Relaxed structures: F-43m CuCl(110) on Fm-3m ZrO2(110)

3 cells of CuCl(110) on 3 of ZrO2(110), with [1-1-2] along [1-1-2]; the film is strained by −4.7% and −4.7% in the plane and +5.8% along its normal. The learned potential PET-MAD placed the film on the substrate, for up to three pairs of terminations. DFT then relaxed up to 6 Å on each side of the interface, with the rest of the substrate held and the rest of the film rigid, and the same atoms of each slab alone.

The interface (36 Cl, 36 Cu, 66 O and 33 Zr atoms), relaxed in r2SCAN+rVV10:
171
Lattice="3.5926 5.0807 0 -7.1852 5.0807 0 0 0 56" pbc="T T F"
O -5.389 3.863 6.709
O -1.797 3.863 6.709
O 1.796 3.863 6.709
O -5.389 6.308 6.709
O -1.796 6.308 6.709
O 1.797 6.308 6.709
Zr -3.592 5.079 6.972
Zr 0.001 5.079 6.972
Zr -3.592 10.16 6.972
Zr -1.795 2.539 8.363
Zr -5.387 7.62 8.363
Zr -1.795 7.62 8.363
O 0.001 1.272 8.546
O -3.591 3.796 8.545
O 0.002 3.796 8.545
O -3.592 6.353 8.546
O 0.001 6.353 8.546
O -3.591 8.877 8.545
O -1.796 1.271 10.339
O -5.389 3.819 10.339
O -1.796 3.819 10.339
O 1.797 3.819 10.339
O -5.388 6.352 10.339
O -1.796 6.352 10.339
Zr 0 0 10.413
Zr -3.593 5.081 10.413
Zr 0 5.081 10.413
O 0 1.27 12.128
Zr -1.796 2.54 12.128
Zr 1.796 2.54 12.128
O -3.593 3.81 12.128
O 0 3.81 12.128
O -3.593 6.351 12.128
O 0 6.351 12.128
Zr -1.796 7.621 12.128
O -3.593 8.891 12.128
Zr 0 0 13.924
O -1.796 1.27 13.924
O -5.389 3.811 13.924
O -1.796 3.811 13.924
O 1.796 3.81 13.924
Zr -3.593 5.081 13.924
Zr 0 5.081 13.924
O -5.389 6.351 13.924
O -1.796 6.351 13.924
O 0 1.27 15.721
Zr -1.796 2.54 15.721
Zr 1.796 2.54 15.721
O -3.593 3.81 15.721
O 0 3.81 15.721
O -3.593 6.351 15.721
O 0 6.351 15.721
Zr -1.796 7.621 15.721
O -3.593 8.891 15.721
Zr 0 0 17.517
O -1.796 1.27 17.517
O -5.389 3.811 17.517
O -1.796 3.811 17.517
O 1.796 3.81 17.517
Zr -3.593 5.081 17.517
Zr 0 5.081 17.517
O -5.389 6.351 17.517
O -1.796 6.351 17.517
O 0 1.27 19.313
Zr -1.796 2.54 19.313
Zr 1.796 2.54 19.313
O -3.593 3.81 19.313
O 0 3.81 19.313
O -3.593 6.351 19.313
O 0 6.351 19.313
Zr -1.796 7.621 19.313
O -3.593 8.891 19.313
Zr -3.608 5.067 21.041
O -5.396 6.122 21.042
O -1.734 3.596 21.119
Zr -0.007 5.042 21.076
O -1.811 6.131 21.083
O -1.818 8.68 21.136
Zr -3.573 10.126 21.065
O 1.757 3.589 21.159
O 1.818 6.144 21.158
O -3.532 3.944 22.844
O -3.648 6.499 22.898
O -0.029 6.519 22.875
O -3.635 9.05 22.925
O 0.086 1.421 22.996
Zr -1.807 2.546 23.001
O -0.017 3.96 22.998
Zr -1.814 7.665 23.039
Zr 1.815 2.661 23.126
Zr -3.583 5.11 24.489
Zr 0.051 0.078 24.606
O -5.362 3.87 24.622
Zr -0.024 5.199 24.589
O -1.808 6.249 24.642
O 1.746 6.231 24.624
O -1.945 3.722 24.803
O 1.886 3.8 24.867
O -5.303 6.323 24.88
Cu -1.176 2.696 26.266
Cu -4.53 7.486 26.27
Cl -0.147 0.981 27.177
Cl -0.454 4.883 27.165
Cl -2.724 7.959 27.402
Cu -2.163 5.899 28.181
Cu -5.777 6.841 28.611
Cl -2.612 2.34 28.893
Cl -4.197 5.223 29.063
Cl 1.751 3.868 29.207
Cu -1.135 7.84 29.498
Cu 0.045 5.521 29.74
Cu -2.763 5.937 30.685
Cl 0.347 1.337 31.02
Cu -1.87 1.984 31.03
Cu 2.681 4.565 31.089
Cl -1.166 4.443 31.274
Cl -2.472 8.097 31.261
Cl -2.805 2.096 33.105
Cl 1.985 3.79 33.105
Cu 0.021 5 33.105
Cl -4.003 5.483 33.105
Cu -5.967 6.694 33.105
Cu -1.177 8.387 33.105
Cl 0.189 1.249 35.098
Cu -1.776 2.46 35.099
Cl -1.009 4.637 35.098
Cu -2.973 5.847 35.099
Cl -2.206 8.024 35.098
Cu -4.171 9.234 35.099
Cl -2.805 2.096 37.092
Cl 1.985 3.79 37.092
Cu 0.021 5 37.092
Cl -4.003 5.483 37.092
Cu -5.967 6.694 37.092
Cu -1.177 8.387 37.092
Cl 0.189 1.249 39.085
Cu -1.776 2.46 39.086
Cl -1.009 4.637 39.085
Cu -2.973 5.847 39.086
Cl -2.206 8.024 39.085
Cu -4.171 9.234 39.086
Cl -2.805 2.096 41.079
Cl 1.985 3.79 41.079
Cu 0.021 5 41.079
Cl -4.003 5.483 41.079
Cu -5.967 6.694 41.079
Cu -1.177 8.387 41.079
Cl 0.189 1.249 43.072
Cu -1.776 2.46 43.073
Cl -1.009 4.637 43.072
Cu -2.973 5.847 43.073
Cl -2.206 8.024 43.072
Cu -4.171 9.234 43.073
Cl 1.758 3.71 44.873
Cl -4.23 5.404 44.873
Cl 0.56 7.097 44.873
Cu 0.004 4.987 45.548
Cu -5.984 6.681 45.548
Cu -1.194 8.374 45.548
Cl -0.396 1.074 46.969
Cl -1.594 4.461 46.969
Cl -2.791 7.848 46.969
Cu -2.564 2.216 47.091
Cu 2.226 3.91 47.091
Cu -3.761 5.603 47.091
Cu -4.599 3.391 48.158
Cu 0.191 5.085 48.158
Cu -5.797 6.779 48.158
Cl 1.609 3.684 49.238
Cl -4.378 5.378 49.238
Cl 0.412 7.071 49.238

The strained slab of F-43m CuCl(110) alone (36 Cl and 36 Cu atoms), relaxed in r2SCAN+rVV10:
72
Lattice="3.5926 5.0807 0 -7.1852 5.0807 0 0 0 35.84" pbc="T T F"
Cl -0.226 1.105 6.762
Cl -1.423 4.492 6.762
Cl -2.621 7.879 6.762
Cu -1.65 2.507 7.859
Cu -2.848 5.894 7.859
Cu -4.045 9.282 7.859
Cu 0.345 1.31 8.926
Cu -0.852 4.698 8.927
Cu -2.05 8.085 8.926
Cl 1.351 3.568 9.02
Cl -4.636 5.262 9.02
Cl 0.154 6.956 9.02
Cu -1.861 2.403 10.483
Cu -3.059 5.79 10.483
Cu -4.257 9.177 10.483
Cl -0.064 1.14 11.137
Cl -1.261 4.527 11.137
Cl -2.459 7.914 11.137
Cl -2.833 2.071 12.939
Cl 1.957 3.764 12.939
Cu -0.008 4.974 12.94
Cl -4.031 5.458 12.939
Cu -5.995 6.668 12.94
Cu -1.205 8.362 12.94
Cl 0.161 1.224 14.933
Cu -1.804 2.434 14.933
Cl -1.037 4.611 14.933
Cu -3.002 5.821 14.933
Cl -2.235 7.998 14.933
Cu -4.199 9.208 14.933
Cl -2.833 2.071 16.926
Cl 1.957 3.764 16.926
Cu -0.008 4.974 16.927
Cl -4.031 5.458 16.926
Cu -5.995 6.668 16.927
Cu -1.205 8.362 16.927
Cl 0.161 1.224 18.92
Cu -1.804 2.434 18.92
Cl -1.037 4.611 18.92
Cu -3.002 5.821 18.92
Cl -2.235 7.998 18.92
Cu -4.199 9.208 18.92
Cl -2.833 2.071 20.913
Cl 1.957 3.764 20.913
Cu -0.008 4.974 20.914
Cl -4.031 5.458 20.913
Cu -5.995 6.668 20.914
Cu -1.205 8.362 20.914
Cl 0.161 1.224 22.907
Cu -1.804 2.434 22.907
Cl -1.037 4.611 22.907
Cu -3.002 5.821 22.907
Cl -2.235 7.998 22.907
Cu -4.199 9.208 22.907
Cl 1.729 3.684 24.708
Cl -4.258 5.378 24.708
Cl 0.532 7.071 24.708
Cu -0.024 4.961 25.383
Cu -6.012 6.655 25.383
Cu -1.222 8.349 25.383
Cl -0.424 1.048 26.804
Cl -1.622 4.436 26.804
Cl -2.819 7.823 26.804
Cu -2.592 2.19 26.926
Cu 2.198 3.884 26.926
Cu -3.789 5.578 26.926
Cu -4.628 3.366 27.993
Cu 0.163 5.059 27.993
Cu -5.825 6.753 27.993
Cl 1.581 3.659 29.073
Cl -4.406 5.352 29.073
Cl 0.384 7.046 29.073
